Relaxed point defects in BCuS2 (Pna21)

Each is one defect in a periodic cell, named by the atoms that it adds and removes. Nearby atoms may have rearranged, and its site needn't be the most stable one. Unless it was free, the lattice is the bulk crystal's, which may come from another functional.

One interstitial B atom (B33Cu32S64, charge +2, atomic moments summing to 0.6 μB), relaxed in r2SCAN:
129
Lattice="0 -7.0029 -11.2705 0 7.0029 -11.2705 11.4253 -7.0029 0" pbc="T T T"
S 4.916 -1.715 -20.262
S 1.946 -0.343 -20.296
B 1.04 -2.009 -19.793
Cu 6.546 -5.078 -19.675
Cu 9.668 -6.845 -19.65
Cu 3.966 -3.61 -19.566
S 9.552 -3.479 -17.769
S 1.121 -2.098 -17.843
S 6.864 -1.402 -17.791
S 3.762 0.053 -17.818
S 9.459 -6.651 -17.454
S 0.786 1.796 -17.469
S 6.504 -5.273 -17.423
S 3.682 -3.874 -17.296
B 1.616 -3.703 -17.029
Cu 4.772 -1.751 -16.984
Cu 10.519 -8.603 -16.892
B 7.575 -6.829 -16.91
B 4.693 -5.619 -16.884
B 10.362 -4.984 -16.937
Cu 7.488 -3.329 -16.821
Cu 1.7 -0.167 -16.85
B 3.534 -2.898 -15.632
S 1.823 -3.435 -15.072
S 4.591 -5.715 -14.956
S 10.274 -4.936 -14.978
S 7.45 0.12 -14.966
S 4.473 1.38 -14.994
S 1.882 3.486 -14.953
S 7.593 -6.983 -14.945
S 4.668 -1.749 -14.705
S 10.595 -8.811 -14.644
S 7.81 -3.09 -14.628
S 10.668 -1.792 -14.638
S 1.834 -0.278 -14.636
B 9.566 -10.362 -14.075
B 6.8 -8.497 -14.102
B 3.893 -7.252 -14.071
Cu 0.924 -5.394 -14.072
B 9.676 -3.374 -14.096
B 1.005 -1.947 -14.098
B 3.696 -0.152 -14.14
Cu 9.645 -6.86 -14.002
Cu 6.627 -5.081 -14.045
Cu 0.856 1.669 -14.024
Cu 4.211 -3.843 -13.915
B 7.508 -1.383 -13.945
S 1.191 -2.091 -12.161
S 6.985 -1.365 -12.163
S 3.855 -0.047 -12.157
S 9.553 -10.476 -12.124
S 6.9 -8.397 -12.149
S 3.855 -7.05 -12.118
S 9.594 -3.494 -12.136
S 1.194 4.895 -12.149
S 9.472 -6.661 -11.807
S 6.525 -5.275 -11.804
S 0.801 -5.209 -11.832
S 3.767 -3.864 -11.784
S 9.467 0.366 -11.811
S 6.499 1.731 -11.778
S 0.808 1.771 -11.793
S 3.745 3.141 -11.8
B 10.361 -11.974 -11.295
B 7.577 -6.83 -11.275
B 4.661 -5.541 -11.287
B 10.368 -4.996 -11.279
B 1.835 -3.671 -11.285
Cu 4.884 -1.9 -11.279
Cu 10.573 -1.591 -11.258
B 4.633 1.484 -11.289
B 1.852 3.319 -11.264
Cu 7.476 -10.336 -11.188
Cu 4.856 -8.926 -11.233
Cu 10.571 -8.602 -11.245
Cu 1.759 -7.15 -11.225
Cu 7.511 -3.326 -11.21
Cu 1.798 -0.157 -11.186
B 7.587 0.206 -11.234
S 10.244 -11.9 -9.342
S 7.581 -6.974 -9.309
S 4.533 -5.604 -9.345
S 10.236 -4.908 -9.331
S 1.875 -3.527 -9.325
S 7.585 0.053 -9.287
S 4.506 1.416 -9.311
S 1.875 3.48 -9.295
S 7.678 -10.152 -8.99
S 10.639 -8.783 -9.002
S 7.68 -3.147 -9
S 10.612 -1.782 -9.022
S 4.944 -1.715 -9.02
S 1.979 -0.359 -8.989
B 9.587 -10.324 -8.465
B 6.783 -8.487 -8.49
B 3.844 -7.163 -8.495
B 9.574 -3.331 -8.47
B 1.074 -2.021 -8.483
B 6.798 -1.475 -8.476
B 3.878 -0.181 -8.468
Cu 0.863 1.585 -8.459
Cu 9.653 -6.859 -8.381
Cu 0.858 -5.402 -8.437
Cu 6.574 -5.091 -8.427
Cu 3.959 -3.645 -8.401
S 9.533 -3.495 -6.497
S 1.181 -2.1 -6.523
S 6.892 -1.389 -6.518
S 3.838 -0.035 -6.498
S 9.419 -6.685 -6.181
S 6.484 -5.277 -6.179
S 3.742 -3.823 -6.194
S 0.715 1.72 -6.217
B 7.542 -6.826 -5.684
B 4.608 -5.49 -5.68
B 10.293 -5.023 -5.669
Cu 10.563 -8.613 -5.612
B 1.843 -3.668 -5.649
Cu 7.467 -3.34 -5.563
Cu 4.858 -1.909 -5.603
Cu 1.776 -0.162 -5.553
S 10.282 -4.941 -3.683
S 7.683 -3.171 -3.36
S 4.941 -1.775 -3.351
S 2.003 -0.358 -3.354
Cu 9.478 -6.923 -2.777
B 1.097 -2.013 -2.836
Cu 6.467 -5.024 -2.733
Cu 3.954 -3.689 -2.735

S in place of one Cu atom (B32Cu31S65, charge +1), loosely relaxed in r2SCAN:
128
Lattice="0 -7.0029 -11.2705 0 7.0029 -11.2705 11.4253 -7.0029 0" pbc="T T T"
S 4.925 -1.732 -20.278
S 1.98 -0.376 -20.262
Cu 9.651 -6.848 -19.843
Cu 6.521 -5.046 -19.706
Cu 3.951 -3.667 -19.659
B 1.198 -2.06 -19.675
S 9.553 -3.473 -17.776
S 6.893 -1.403 -17.799
S 3.844 -0.043 -17.774
S 1.245 -2.146 -17.735
S 9.456 -6.66 -17.537
S 6.506 -5.286 -17.461
S 0.795 1.763 -17.473
S 3.761 -3.882 -17.442
B 10.361 -4.989 -16.968
Cu 10.577 -8.618 -16.901
B 7.557 -6.835 -16.949
B 4.65 -5.546 -16.931
B 1.877 -3.726 -16.877
Cu 4.856 -1.921 -16.883
Cu 7.474 -3.345 -16.837
Cu 1.765 -0.16 -16.832
S 7.592 -6.971 -14.98
S 4.536 -5.62 -14.975
S 10.245 -4.918 -15.013
S 7.572 0.034 -14.952
S 4.528 1.384 -14.983
S 1.873 3.45 -14.962
S 1.883 -3.561 -14.926
S 10.652 -8.784 -14.66
S 7.677 -3.155 -14.638
S 10.641 -1.801 -14.629
S 4.927 -1.736 -14.638
S 1.975 -0.366 -14.632
B 9.587 -10.305 -14.11
B 6.787 -8.48 -14.134
B 3.867 -7.192 -14.1
Cu 0.864 -5.437 -14.05
Cu 6.571 -5.099 -14.066
B 9.583 -3.359 -14.101
B 1.086 -2.034 -14.119
B 6.785 -1.483 -14.12
B 3.871 -0.189 -14.106
Cu 0.855 1.58 -14.074
Cu 9.667 -6.858 -14.047
Cu 3.963 -3.67 -14.014
S 6.869 -8.375 -12.174
S 9.585 -3.522 -12.175
S 1.205 -2.112 -12.162
S 6.922 -1.366 -12.164
S 1.208 4.851 -12.184
S 9.566 -10.35 -12.139
S 3.824 -7.033 -12.136
S 3.847 -0.044 -12.141
S 9.301 0.616 -11.92
S 9.449 -6.67 -11.845
S 6.508 -5.267 -11.818
S 0.764 -5.217 -11.813
S 3.749 -3.864 -11.813
S 0.792 1.75 -11.825
S 6.431 1.774 -11.825
S 3.728 3.141 -11.825
B 10.331 -11.859 -11.314
Cu 4.841 -8.908 -11.254
B 7.558 -6.819 -11.293
B 4.64 -5.532 -11.304
B 10.345 -5.008 -11.345
B 1.844 -3.688 -11.285
Cu 4.874 -1.915 -11.254
B 7.464 0.262 -11.306
B 4.594 1.492 -11.31
B 1.843 3.311 -11.323
Cu 7.477 -10.316 -11.231
Cu 10.614 -8.53 -11.243
Cu 1.732 -7.188 -11.202
Cu 7.541 -3.33 -11.236
Cu 1.771 -0.168 -11.2
S 10.287 -0.953 -10.519
S 10.257 -11.826 -9.358
S 7.584 -6.969 -9.319
S 4.534 -5.615 -9.342
S 10.248 -4.926 -9.346
S 1.879 -3.533 -9.319
S 7.509 0.084 -9.325
S 4.509 1.392 -9.345
S 1.874 3.442 -9.314
S 7.68 -10.138 -9.019
S 10.644 -8.77 -9
S 7.695 -3.149 -9.017
S 4.93 -1.74 -9.007
S 1.979 -0.367 -8.995
S 10.68 -1.878 -8.676
B 9.571 -10.292 -8.459
B 6.787 -8.479 -8.485
B 3.877 -7.187 -8.464
B 1.082 -2.029 -8.472
B 6.783 -1.482 -8.487
B 3.871 -0.193 -8.46
Cu 9.66 -6.852 -8.377
Cu 0.871 -5.407 -8.444
Cu 6.572 -5.093 -8.433
Cu 3.95 -3.669 -8.391
B 9.552 -3.433 -8.401
Cu 0.86 1.567 -8.422
S 1.186 -2.121 -6.52
S 6.902 -1.41 -6.538
S 3.853 -0.051 -6.501
S 9.538 -3.538 -6.449
S 9.46 -6.68 -6.168
S 6.501 -5.291 -6.188
S 3.747 -3.87 -6.187
S 0.798 1.754 -6.17
B 4.64 -5.537 -5.668
Cu 10.571 -8.614 -5.6
B 7.556 -6.837 -5.646
B 10.36 -5.026 -5.625
B 1.848 -3.694 -5.65
Cu 7.455 -3.356 -5.558
Cu 4.859 -1.928 -5.613
Cu 1.781 -0.182 -5.561
S 10.25 -4.906 -3.68
S 7.686 -3.145 -3.366
S 4.927 -1.733 -3.371
S 1.975 -0.371 -3.362
Cu 9.668 -6.894 -2.752
Cu 6.556 -5.077 -2.805
Cu 3.956 -3.668 -2.762
B 1.094 -2.05 -2.829

S in place of one B atom (B31Cu32S65, charge +1), loosely relaxed in r2SCAN:
128
Lattice="0 -7.0029 -11.2705 0 7.0029 -11.2705 11.4253 -7.0029 0" pbc="T T T"
S 4.935 -1.713 -20.276
S 1.98 -0.335 -20.269
B 1.073 -2.012 -19.76
Cu 9.653 -6.839 -19.658
Cu 6.57 -5.09 -19.696
Cu 3.955 -3.64 -19.648
S 9.548 -3.478 -17.765
S 1.184 -2.104 -17.801
S 6.891 -1.401 -17.793
S 3.848 -0.011 -17.782
S 9.453 -6.646 -17.454
S 6.504 -5.277 -17.454
S 3.747 -3.85 -17.45
S 0.774 1.799 -17.414
Cu 10.551 -8.599 -16.934
B 7.56 -6.823 -16.913
B 4.65 -5.521 -16.934
B 10.337 -4.98 -16.915
B 1.848 -3.68 -16.931
Cu 4.844 -1.895 -16.899
Cu 1.77 -0.138 -16.888
Cu 7.473 -3.342 -16.827
S 7.589 -6.985 -14.952
S 4.547 -5.606 -14.985
S 10.231 -4.89 -14.963
S 1.869 -3.516 -14.954
S 7.553 0.028 -14.956
S 4.517 1.404 -14.96
S 1.865 3.476 -14.906
S 10.597 -8.778 -14.694
S 4.907 -1.703 -14.663
S 1.952 -0.323 -14.677
S 7.674 -3.147 -14.628
S 10.628 -1.766 -14.601
Cu 0.836 -5.414 -14.173
B 1.026 -1.974 -14.22
B 9.557 -10.328 -14.127
B 6.792 -8.493 -14.116
B 3.892 -7.172 -14.095
Cu 6.607 -5.105 -14.072
Cu 3.972 -3.649 -14.067
B 9.579 -3.321 -14.084
B 6.765 -1.486 -14.118
B 3.857 -0.173 -14.107
Cu 0.847 1.6 -14.054
Cu 9.658 -6.841 -14.016
S 1.105 -1.976 -12.275
S 9.543 -10.496 -12.151
S 6.904 -8.427 -12.155
S 6.879 -1.423 -12.159
S 3.878 -6.966 -12.143
S 9.574 -3.496 -12.129
S 3.831 -0.028 -12.134
S 1.183 4.896 -12.136
S 0.502 -5.542 -11.983
S 4.227 -3.793 -11.92
S 9.515 -6.7 -11.811
S 6.657 -5.355 -11.822
S 9.313 0.3 -11.822
S 6.463 1.714 -11.814
S 0.805 1.771 -11.809
S 3.736 3.164 -11.8
B 10.18 -12.08 -11.319
B 7.639 -6.889 -11.274
B 4.812 -5.498 -11.339
B 10.372 -5.002 -11.29
S 1.619 -3.826 -11.334
Cu 10.537 -1.597 -11.253
B 7.472 0.153 -11.271
B 4.612 1.494 -11.289
B 1.845 3.323 -11.266
Cu 7.468 -10.369 -11.203
Cu 4.849 -8.879 -11.25
Cu 10.57 -8.644 -11.218
Cu 1.822 -7.174 -11.198
Cu 7.52 -3.354 -11.187
Cu 4.889 -1.834 -11.196
Cu 1.781 -0.16 -11.152
S 10.266 -11.918 -9.36
S 4.536 -5.575 -9.371
S 7.599 -6.984 -9.304
S 10.241 -4.905 -9.341
S 7.569 0.036 -9.307
S 4.521 1.41 -9.329
S 1.872 3.478 -9.307
S 7.691 -10.162 -9.004
S 10.667 -8.81 -8.969
S 7.683 -3.141 -8.997
S 10.636 -1.772 -9.011
S 4.942 -1.695 -8.973
S 1.961 -3.509 -8.931
S 1.97 -0.358 -8.946
B 9.585 -10.346 -8.46
B 6.801 -8.49 -8.477
B 3.897 -7.16 -8.479
B 9.584 -3.322 -8.476
B 6.796 -1.466 -8.461
Cu 9.672 -6.867 -8.38
Cu 0.867 -5.406 -8.391
Cu 6.561 -5.087 -8.433
B 3.87 -0.158 -8.437
Cu 0.858 1.598 -8.43
Cu 4.085 -3.645 -8.286
B 1.086 -2.005 -8.305
S 9.547 -3.479 -6.517
S 6.898 -1.391 -6.512
S 3.846 -0.023 -6.485
S 1.138 -2.051 -6.38
S 9.441 -6.653 -6.184
S 6.492 -5.277 -6.18
S 0.782 1.789 -6.188
S 3.743 -3.836 -6.111
B 10.337 -4.983 -5.683
Cu 10.49 -8.589 -5.563
B 7.54 -6.826 -5.649
B 4.638 -5.519 -5.645
B 1.82 -3.655 -5.585
Cu 7.472 -3.343 -5.579
Cu 4.861 -1.895 -5.6
Cu 1.787 -0.098 -5.528
S 10.205 -4.9 -3.73
S 7.667 -3.16 -3.377
S 4.93 -1.724 -3.355
S 1.992 -0.355 -3.344
Cu 9.609 -6.843 -2.75
Cu 6.563 -5.096 -2.786
B 1.071 -2.01 -2.82
Cu 3.953 -3.65 -2.727

Cu in place of one S atom (B32Cu33S63, charge +1), relaxed in r2SCAN:
128
Lattice="0 -7.0029 -11.2705 0 7.0029 -11.2705 11.4253 -7.0029 0" pbc="T T T"
S 4.933 -1.697 -20.275
S 1.98 -0.382 -20.294
B 1.065 -2.04 -19.751
Cu 9.659 -6.801 -19.693
Cu 6.58 -5.064 -19.696
Cu 3.957 -3.639 -19.657
Cu 0.714 1.336 -19.6
S 9.565 -3.454 -17.764
S 1.183 -2.106 -17.795
S 6.893 -1.383 -17.793
S 3.836 -0.015 -17.77
S 9.459 -6.635 -17.465
S 6.509 -5.262 -17.453
S 3.751 -3.844 -17.453
S 0.791 1.802 -17.426
Cu 10.562 -8.587 -16.892
B 7.561 -6.809 -16.92
B 4.649 -5.509 -16.939
B 10.345 -4.967 -16.922
B 1.849 -3.679 -16.923
Cu 4.853 -1.897 -16.881
Cu 7.484 -3.325 -16.838
Cu 1.76 -0.153 -16.844
S 7.585 -6.958 -14.952
S 4.534 -5.6 -14.977
S 10.238 -4.885 -14.97
S 1.869 -3.518 -14.956
S 7.586 0.047 -14.956
S 4.536 1.409 -14.97
S 1.872 3.478 -14.937
S 10.636 -8.762 -14.647
S 7.686 -3.132 -14.635
S 10.639 -1.766 -14.633
S 4.93 -1.705 -14.636
S 1.972 -0.335 -14.64
B 9.59 -10.308 -14.108
B 6.793 -8.471 -14.118
B 3.878 -7.175 -14.103
Cu 0.855 -5.427 -14.101
Cu 6.572 -5.075 -14.063
Cu 3.968 -3.641 -14.052
B 9.584 -3.309 -14.096
B 1.07 -1.997 -14.136
B 6.792 -1.463 -14.12
B 3.868 -0.163 -14.101
Cu 0.855 1.598 -14.062
Cu 9.659 -6.835 -14.013
S 6.897 -8.385 -12.157
S 1.19 -2.112 -12.18
S 6.9 -1.375 -12.161
S 1.179 4.887 -12.154
S 9.575 -10.461 -12.137
S 3.85 -7.018 -12.142
S 9.557 -3.465 -12.133
S 3.838 -0.012 -12.138
S 9.451 -6.642 -11.813
S 6.496 -5.258 -11.813
S 0.813 -5.239 -11.837
S 3.743 -3.829 -11.829
S 9.465 0.37 -11.815
S 6.508 1.746 -11.818
S 0.79 1.775 -11.819
S 3.749 3.159 -11.811
B 1.855 -3.702 -11.449
B 10.37 -11.975 -11.319
B 7.55 -6.81 -11.283
B 4.636 -5.5 -11.321
B 10.352 -4.976 -11.298
Cu 4.853 -1.884 -11.26
B 7.561 0.202 -11.288
B 4.645 1.494 -11.299
B 1.847 3.316 -11.281
Cu 7.498 -10.326 -11.205
Cu 4.855 -8.897 -11.246
Cu 10.578 -8.574 -11.242
Cu 1.774 -7.177 -11.227
Cu 7.48 -3.322 -11.207
Cu 10.563 -1.584 -11.249
Cu 1.76 -0.162 -11.196
S 10.34 -11.858 -9.345
S 7.561 -6.935 -9.309
S 4.43 -5.544 -9.349
S 10.244 -4.888 -9.343
Cu 1.91 -3.671 -9.326
S 7.586 0.054 -9.32
S 4.538 1.413 -9.338
S 1.874 3.466 -9.314
S 7.715 -10.13 -9.006
S 10.691 -8.776 -8.993
S 7.677 -3.134 -9.005
S 10.632 -1.773 -9.004
S 4.922 -1.697 -9.021
S 1.983 -0.374 -8.995
B 9.614 -10.294 -8.453
B 6.799 -8.463 -8.477
B 3.867 -7.171 -8.451
B 9.58 -3.32 -8.464
B 6.797 -1.464 -8.482
B 3.864 -0.154 -8.462
Cu 9.651 -6.843 -8.4
Cu 6.511 -5.07 -8.444
B 1.108 -2.003 -8.418
Cu 0.873 1.594 -8.436
Cu 4.165 -3.639 -8.288
S 9.557 -3.47 -6.502
S 1.188 -2.081 -6.491
S 6.899 -1.381 -6.528
S 3.85 -0.016 -6.502
S 9.458 -6.646 -6.193
S 6.498 -5.265 -6.187
S 0.794 1.778 -6.191
S 3.736 -3.842 -6.148
B 4.642 -5.517 -5.651
B 10.356 -4.979 -5.672
Cu 10.564 -8.584 -5.601
B 7.56 -6.814 -5.65
B 1.838 -3.651 -5.619
Cu 7.479 -3.329 -5.569
Cu 4.858 -1.891 -5.609
Cu 1.781 -0.137 -5.545
S 10.24 -4.885 -3.711
S 7.689 -3.135 -3.366
S 4.93 -1.717 -3.364
S 1.976 -0.353 -3.355
Cu 6.579 -5.077 -2.792
B 1.072 -2.017 -2.838
Cu 9.662 -6.831 -2.749
Cu 3.957 -3.649 -2.741

Cu in place of one S atom (B32Cu33S63, charge -1), relaxed in r2SCAN:
128
Lattice="0 -7.0029 -11.2705 0 7.0029 -11.2705 11.4253 -7.0029 0" pbc="T T T"
S 4.927 -1.718 -20.272
S 1.952 -0.388 -20.273
Cu 9.646 -6.826 -19.669
Cu 6.563 -5.081 -19.707
Cu 3.858 -3.648 -19.691
B 1.021 -2.046 -19.745
S 9.56 -3.45 -17.784
S 1.165 -2.11 -17.783
S 6.891 -1.373 -17.805
S 3.828 -0.034 -17.774
S 9.434 -6.641 -17.471
S 6.48 -5.269 -17.462
S 3.715 -3.855 -17.466
S 0.781 1.782 -17.473
B 10.339 -4.977 -16.964
B 7.527 -6.817 -16.919
B 4.618 -5.516 -16.942
B 1.812 -3.689 -16.916
Cu 7.467 -3.329 -16.88
Cu 4.847 -1.912 -16.885
Cu 10.587 -8.52 -16.822
Cu 1.744 -0.155 -16.837
S 7.554 -6.972 -14.961
S 4.524 -5.608 -14.979
S 10.236 -4.892 -15.027
S 4.519 1.388 -14.971
S 1.864 3.481 -14.97
S 1.864 -3.549 -14.945
S 7.579 0.021 -14.939
S 7.668 -3.154 -14.676
S 10.627 -1.771 -14.669
S 10.646 -8.794 -14.599
S 4.926 -1.733 -14.634
S 1.974 -0.381 -14.639
B 9.571 -3.325 -14.158
B 9.582 -10.335 -14.069
B 6.774 -8.485 -14.101
B 3.86 -7.183 -14.103
Cu 9.627 -6.853 -14.106
Cu 0.861 -5.42 -14.053
Cu 6.569 -5.086 -14.053
B 1.076 -2.04 -14.099
B 6.79 -1.503 -14.109
B 3.865 -0.191 -14.1
Cu 0.876 1.585 -14.142
Cu 3.946 -3.664 -14.014
S 9.624 -3.592 -12.239
S 1.159 4.869 -12.157
S 9.552 -10.502 -12.113
S 6.88 -8.395 -12.146
S 3.848 -7.029 -12.14
S 1.187 -2.129 -12.141
S 6.919 -1.45 -12.135
S 3.855 -0.044 -12.139
S 9.465 -6.726 -11.908
S 0.837 1.713 -11.913
S 0.792 -5.251 -11.806
S 6.535 -5.262 -11.805
S 3.756 -3.862 -11.808
S 9.458 0.303 -11.783
S 6.498 1.702 -11.81
S 3.732 3.142 -11.805
B 10.419 -5.124 -11.409
B 10.348 -12.014 -11.288
B 7.598 -6.825 -11.304
B 4.664 -5.525 -11.299
B 1.846 -3.698 -11.269
B 7.549 0.147 -11.267
B 4.632 1.473 -11.298
B 1.811 3.268 -11.309
Cu 7.467 -10.352 -11.205
Cu 4.843 -8.915 -11.244
Cu 10.562 -8.615 -11.242
Cu 1.779 -7.2 -11.207
Cu 4.856 -1.906 -11.242
Cu 10.513 -1.738 -11.189
Cu 1.785 -0.184 -11.193
Cu 7.691 -3.371 -11.108
Cu 10.069 -4.517 -9.568
S 10.238 -11.886 -9.337
S 7.646 -6.93 -9.325
S 4.528 -5.614 -9.338
S 1.86 -3.528 -9.313
S 7.556 0.026 -9.305
S 4.51 1.405 -9.339
S 1.742 3.396 -9.318
S 7.682 -10.129 -9.006
S 10.626 -8.735 -8.998
S 4.895 -1.715 -8.998
S 1.936 -0.334 -8.99
S 7.701 -3.142 -8.894
S 10.578 -1.802 -8.923
B 9.581 -10.294 -8.475
B 6.817 -8.447 -8.49
B 3.856 -7.191 -8.471
Cu 9.746 -6.643 -8.46
B 1.06 -2.005 -8.493
B 6.746 -1.479 -8.467
B 3.834 -0.168 -8.467
Cu 0.622 1.582 -8.477
Cu 0.859 -5.424 -8.437
Cu 6.561 -5.089 -8.421
Cu 3.945 -3.665 -8.384
B 9.491 -3.288 -8.152
S 1.18 -2.099 -6.531
S 6.872 -1.385 -6.515
S 3.818 -0.025 -6.498
S 9.504 -3.385 -6.288
S 9.428 -6.592 -6.202
S 6.479 -5.275 -6.172
S 3.734 -3.858 -6.181
S 0.734 1.796 -6.192
B 4.624 -5.53 -5.662
B 1.829 -3.673 -5.658
Cu 10.561 -8.535 -5.64
B 7.556 -6.81 -5.644
B 10.318 -4.951 -5.596
Cu 4.844 -1.911 -5.607
Cu 1.73 -0.131 -5.568
Cu 7.39 -3.34 -5.507
S 10.231 -4.914 -3.654
S 4.911 -1.73 -3.359
S 1.958 -0.357 -3.36
S 7.663 -3.15 -3.318
B 1.052 -2.026 -2.851
Cu 6.563 -5.108 -2.785
Cu 9.647 -6.867 -2.717
Cu 3.935 -3.669 -2.74

Cu in place of one S atom (B32Cu33S63, charge -3), relaxed in r2SCAN:
128
Lattice="0 -7.0029 -11.2705 0 7.0029 -11.2705 11.4253 -7.0029 0" pbc="T T T"
S 4.947 -1.723 -20.264
S 1.974 -0.401 -20.274
B 1.013 -2.058 -19.751
Cu 6.546 -5.074 -19.712
Cu 3.827 -3.654 -19.696
Cu 9.654 -6.855 -19.638
S 9.562 -3.469 -17.792
S 1.165 -2.108 -17.78
S 6.905 -1.356 -17.806
S 3.837 -0.029 -17.776
S 9.427 -6.64 -17.454
S 6.471 -5.263 -17.461
S 3.714 -3.851 -17.46
S 0.783 1.777 -17.472
B 10.336 -4.979 -16.955
B 7.518 -6.809 -16.911
B 4.608 -5.518 -16.944
B 1.808 -3.689 -16.903
Cu 7.463 -3.322 -16.892
Cu 4.858 -1.914 -16.888
Cu 10.569 -8.542 -16.826
Cu 1.75 -0.159 -16.838
S 7.552 -6.966 -14.95
S 4.523 -5.604 -14.978
S 10.228 -4.873 -15.026
S 4.518 1.395 -14.972
S 1.86 3.489 -14.97
S 1.866 -3.525 -14.929
S 7.569 0.024 -14.936
S 7.656 -3.136 -14.691
S 10.631 -1.751 -14.703
S 10.644 -8.784 -14.597
S 4.918 -1.722 -14.634
S 1.967 -0.362 -14.634
B 9.564 -3.293 -14.172
B 9.584 -10.332 -14.075
B 6.775 -8.481 -14.093
B 3.859 -7.181 -14.1
Cu 9.628 -6.839 -14.094
Cu 0.853 -5.403 -14.063
Cu 6.573 -5.073 -14.051
B 1.077 -2.023 -14.087
B 6.779 -1.491 -14.106
B 3.859 -0.182 -14.095
Cu 0.865 1.605 -14.119
Cu 3.95 -3.659 -14.008
S 9.596 -3.563 -12.245
S 1.151 4.875 -12.159
S 9.558 -10.496 -12.114
S 6.885 -8.393 -12.137
S 3.848 -7.028 -12.135
S 1.19 -2.117 -12.13
S 6.91 -1.444 -12.136
S 3.845 -0.041 -12.134
S 9.458 -6.698 -11.902
S 0.793 1.737 -11.895
S 6.532 -5.272 -11.804
S 0.789 -5.249 -11.814
S 3.756 -3.864 -11.804
S 9.447 0.309 -11.799
S 6.49 1.709 -11.808
S 3.718 3.141 -11.794
B 10.364 -5.067 -11.366
B 10.343 -12.02 -11.289
B 7.616 -6.821 -11.283
B 4.672 -5.527 -11.293
B 1.844 -3.698 -11.272
B 7.542 0.152 -11.263
B 4.622 1.476 -11.29
B 1.776 3.269 -11.287
Cu 7.471 -10.353 -11.199
Cu 4.845 -8.921 -11.239
Cu 10.561 -8.583 -11.236
Cu 1.771 -7.193 -11.203
Cu 4.857 -1.912 -11.231
Cu 10.509 -1.713 -11.203
Cu 1.754 -0.156 -11.182
Cu 7.622 -3.393 -11.12
Cu 10.093 -4.694 -9.471
S 10.236 -11.944 -9.345
S 7.707 -6.927 -9.306
S 4.564 -5.619 -9.331
S 1.872 -3.555 -9.315
S 7.554 0.043 -9.302
S 4.49 1.389 -9.335
S 1.702 3.359 -9.306
S 7.699 -10.139 -9.001
S 10.63 -8.823 -9.005
S 4.905 -1.708 -8.986
S 1.933 -0.346 -8.984
S 7.723 -3.096 -8.922
S 10.599 -1.773 -8.933
B 9.614 -10.352 -8.483
B 6.857 -8.433 -8.488
B 3.876 -7.196 -8.477
B 1.066 -2.032 -8.501
B 6.738 -1.469 -8.471
B 3.815 -0.21 -8.468
Cu 9.914 -6.794 -8.402
Cu 0.863 -5.45 -8.438
Cu 6.616 -5.054 -8.428
Cu 3.959 -3.664 -8.389
Cu 0.599 1.426 -8.445
B 9.494 -3.277 -8.259
S 1.187 -2.111 -6.54
S 6.874 -1.368 -6.524
S 3.807 -0.03 -6.497
S 9.503 -3.375 -6.356
S 9.416 -6.582 -6.22
S 6.484 -5.26 -6.171
S 3.735 -3.857 -6.182
S 0.751 1.816 -6.194
Cu 10.563 -8.505 -5.682
B 4.634 -5.522 -5.668
B 1.827 -3.674 -5.661
B 7.569 -6.786 -5.639
B 10.316 -4.932 -5.646
Cu 4.849 -1.903 -5.61
Cu 1.696 -0.127 -5.574
Cu 7.407 -3.318 -5.53
S 10.225 -4.898 -3.683
S 4.911 -1.728 -3.359
S 1.961 -0.349 -3.363
S 7.664 -3.14 -3.331
B 1.044 -2.014 -2.853
Cu 6.566 -5.101 -2.785
Cu 9.647 -6.854 -2.732
Cu 3.93 -3.665 -2.731
